Relaxed structures from a DFT study of these cases:
- rock-salt MgO with 12 Be for Mg in 16 formula units; lowest arrangement found, stress-free
- wurtzite MgO with 12 Be for Mg in 16 formula units; lowest arrangement found, stress-free
- wurtzite BeO; stress-free

They can include metastable forms, forms that only their symmetry keeps from distorting, and reference structures, such as a clean host or a free molecule. Many lattices were held, and may come from another functional. Learned potentials proposed many of the starting structures, and made any amorphous part.

A crystal, started in the rock salt structure (Be3MgO4), loosely relaxed in PBEsol with the lattice free:
{"group": "I-43m", "cell": {"a": 7.588}, "sites": [["Be", "24g", 0.1159, 0.3801, 0.6199], ["Mg", "8c", 0.1307, 0.1307, 0.8693], ["O", "8c", 0.1377, 0.1377, 0.1377], ["O", "24g", 0.1108, 0.3775, 0.3775]]}

A crystal, started in the rock salt structure (Be3MgO4), relaxed in PBEsol with the lattice free:
{"group": "I4_132", "cell": {"a": 7.58}, "sites": [["Be", "24g", 0.1158, 0.3658, 0.125], ["Mg", "8b", 0.125, 0.375, 0.625], ["O", "8a", 0.125, 0.125, 0.125], ["O", "24h", 0.1109, 0.375, 0.3609]]}

A crystal, started in the rock salt structure (Be3MgO4), relaxed in PBEsol with the lattice free:
{"group": "I4_1", "cell": {"a": 8.559, "c": 6.742}, "sites": [["Be", "8b", 0.0825, 0.218, 0.049], ["Be", "8b", 0.092, 0.7019, 0.3601], ["Be", "8b", 0.1036, 0.8187, 0.7476], ["Mg", "8b", 0.1122, 0.387, 0.7188], ["O", "8b", 0.0828, 0.341, 0.4299], ["O", "8b", 0.0897, 0.1668, 0.8079], ["O", "8b", 0.0956, 0.7483, 0.125], ["O", "8b", 0.124, 0.8686, 0.5117]]}

A crystal, started in the rock salt structure (Be3MgO4), relaxed in r2SCAN+rVV10 with the lattice free:
{"group": "I4_132", "cell": {"a": 7.562}, "sites": [["Be", "24g", 0.1158, 0.3658, 0.125], ["Mg", "8b", 0.125, 0.375, 0.625], ["O", "8a", 0.125, 0.125, 0.125], ["O", "24h", 0.1114, 0.375, 0.3614]]}

A crystal, started in the rock salt structure (Be3MgO4), relaxed in r2SCAN+rVV10 with the lattice free:
{"group": "I4_1", "cell": {"a": 8.537, "c": 6.716}, "sites": [["Be", "8b", 0.0819, 0.2161, 0.0487], ["Be", "8b", 0.0914, 0.7016, 0.3597], ["Be", "8b", 0.1038, 0.8191, 0.7467], ["Mg", "8b", 0.112, 0.3871, 0.7206], ["O", "8b", 0.0829, 0.3408, 0.4307], ["O", "8b", 0.0896, 0.1664, 0.807], ["O", "8b", 0.0955, 0.7489, 0.125], ["O", "8b", 0.1239, 0.8695, 0.5116]]}

A crystal, started in the rock salt structure (Be3MgO4), relaxed in LDA with the lattice free:
{"group": "I4_132", "cell": {"a": 7.506}, "sites": [["Be", "24g", 0.1159, 0.3659, 0.125], ["Mg", "8b", 0.125, 0.375, 0.625], ["O", "8a", 0.125, 0.125, 0.125], ["O", "24h", 0.111, 0.375, 0.361]]}

A crystal, started in the rock salt structure (Be3MgO4), relaxed in LDA with the lattice free:
{"group": "I4_1", "cell": {"a": 8.474, "c": 6.668}, "sites": [["Be", "8b", 0.0826, 0.2183, 0.049], ["Be", "8b", 0.092, 0.702, 0.3604], ["Be", "8b", 0.1034, 0.819, 0.7475], ["Mg", "8b", 0.1121, 0.3873, 0.7197], ["O", "8b", 0.083, 0.3411, 0.4303], ["O", "8b", 0.09, 0.1663, 0.807], ["O", "8b", 0.0955, 0.7482, 0.1249], ["O", "8b", 0.1243, 0.8688, 0.5113]]}

A crystal, started in the wurtzite structure (Be3MgO4), relaxed in PBEsol with the lattice free:
{"group": "Pmn2_1", "cell": {"a": 5.724, "b": 4.924, "c": 4.519}, "sites": [["Be", "2a", 0, 0.3083, 0.4935], ["Be", "4b", 0.249, 0.1577, 0.9932], ["Mg", "2a", 0, 0.661, 0.0082], ["O", "2a", 0, 0.2838, 0.1295], ["O", "2a", 0, 0.6518, 0.5663], ["O", "4b", 0.223, 0.1475, 0.6316]]}

A crystal, started in the wurtzite structure (Be3MgO4), loosely relaxed in r2SCAN+rVV10 with the lattice free:
{"group": "Pmn2_1", "cell": {"a": 5.71, "b": 4.917, "c": 4.502}, "sites": [["Be", "2a", 0, 0.308, 0.4935], ["Be", "4b", 0.2486, 0.1573, 0.9929], ["Mg", "2a", 0, 0.6604, 0.0092], ["O", "2a", 0, 0.2845, 0.1291], ["O", "2a", 0, 0.652, 0.5676], ["O", "4b", 0.2236, 0.1478, 0.6308]]}

A crystal, started in the wurtzite structure (Be3MgO4), loosely relaxed in LDA with the lattice free:
{"group": "Pmn2_1", "cell": {"a": 5.669, "b": 4.875, "c": 4.475}, "sites": [["Be", "2a", 0, 0.3087, 0.4935], ["Be", "4b", 0.2491, 0.1579, 0.9933], ["Mg", "2a", 0, 0.6613, 0.0083], ["O", "2a", 0, 0.2838, 0.1294], ["O", "2a", 0, 0.6519, 0.5662], ["O", "4b", 0.2228, 0.1475, 0.6316]]}
